Relaxed point defects in NiGeO6H6 (P21)

Each is one defect in a periodic cell, named by the atoms that it adds and removes. Nearby atoms may have rearranged, and its site needn't be the most stable one. Unless it was free, the lattice is the bulk crystal's, which may come from another functional.

One O vacancy (Ge8H48Ni8O47), relaxed in r2SCAN+U:
111
Lattice="-10.3511 0 -0.0284 -5.1812 -5.2366 7.4175 -10.3624 0 14.835" pbc="T T T"
O -7.436 -0.818 1.326
O -2.261 -0.82 1.339
O -9.876 -1.634 2.301
O -4.698 -1.612 2.335
H -9.895 -1.705 3.285
H -4.716 -1.677 3.322
H -12.764 -1.549 3.747
O -12.313 -2.412 3.765
O -7.137 -2.409 3.786
H -7.6 -1.549 3.769
O -9.988 -1.76 5.052
O -4.811 -1.754 5.065
H -9.309 -2.408 5.36
H -4.136 -2.406 5.368
Ge -11.643 -2.599 5.528
Ge -6.466 -2.6 5.55
H -11.79 -0.238 5.691
H -6.61 -0.24 5.731
O -13.28 -3.444 6.029
O -8.103 -3.443 6.038
O -12.395 -0.95 6.019
O -7.228 -0.951 6.04
H -13.341 -3.402 7.007
H -8.168 -3.414 7.02
H -10.572 -3.706 7.349
O -11.005 -2.833 7.308
O -5.818 -2.836 7.32
H -5.401 -3.716 7.359
H -15.296 -1.109 7.459
H -10.162 -1.093 7.455
O -14.872 -0.233 7.499
O -9.736 -0.218 7.498
H -12.541 -0.801 7.813
H -7.392 -0.81 7.79
O -13.477 -3.552 8.846
O -8.319 -3.558 8.786
O -12.602 -0.837 8.795
O -7.458 -0.836 8.773
H -8.925 -2.849 9.112
Ge -14.255 -5.224 9.243
H -14.101 -2.843 9.158
Ni -11.665 -2.591 9.245
Ge -9.076 -5.211 9.257
Ni -6.483 -2.597 9.267
H -16.58 -5.016 9.43
H -11.417 -5.002 9.412
O -15.898 -4.372 9.739
O -10.753 -4.35 9.745
O -15.039 -1.624 9.764
O -9.899 -1.627 9.771
H -15.051 -1.683 10.753
H -9.883 -1.689 10.762
O -13.579 -5.116 11.019
O -8.416 -5.028 11.02
H -12.945 -4.388 11.024
H -7.972 -4.161 11.045
O -17.494 -2.416 11.187
H -17.937 -1.548 11.169
H -12.152 -2.498 11.337
H -16.006 -4.31 11.474
H -10.783 -4.343 11.514
O -16.029 -4.251 12.46
O -10.825 -4.277 12.496
O -15.173 -1.75 12.461
O -9.977 -1.745 12.455
H -14.489 -2.396 12.765
H -9.311 -2.4 12.776
Ge -11.665 -2.589 12.893
Ni -19.398 -5.233 12.97
Ni -14.241 -5.233 12.976
Ge -16.822 -2.599 12.95
H -16.977 -0.235 13.101
H -11.819 -0.234 13.064
O -13.302 -3.451 13.41
O -18.454 -3.448 13.44
O -17.585 -0.946 13.428
O -12.42 -0.944 13.405
H -18.518 -3.42 14.425
H -13.352 -3.403 14.392
H -10.577 -3.663 14.732
O -16.172 -2.822 14.717
O -11.031 -2.804 14.687
H -15.747 -3.697 14.763
H -20.531 -1.055 14.843
H -15.335 -1.071 14.864
O -20.08 -0.191 14.893
O -14.907 -0.197 14.91
H -17.738 -0.794 15.176
H -12.564 -0.79 15.191
O -18.667 -3.564 16.16
O -13.509 -3.565 16.184
H -19.281 -2.856 16.475
H -14.115 -2.854 16.508
Ge -19.429 -5.211 16.691
Ge -14.27 -5.214 16.678
Ni -16.852 -2.598 16.661
Ni -11.684 -2.604 16.651
H -21.776 -5.014 16.817
H -16.6 -5.01 16.889
O -21.104 -4.362 17.127
O -15.913 -4.358 17.166
O -13.59 -5.029 18.435
O -18.794 -4.943 18.425
H -13.137 -4.166 18.446
H -18.402 -4.051 18.437
H -21.197 -4.303 18.886
H -16.024 -4.302 18.9
O -21.223 -4.246 19.873
O -16.033 -4.244 19.888
Ni -24.59 -5.217 20.361
Ni -19.406 -5.221 20.357
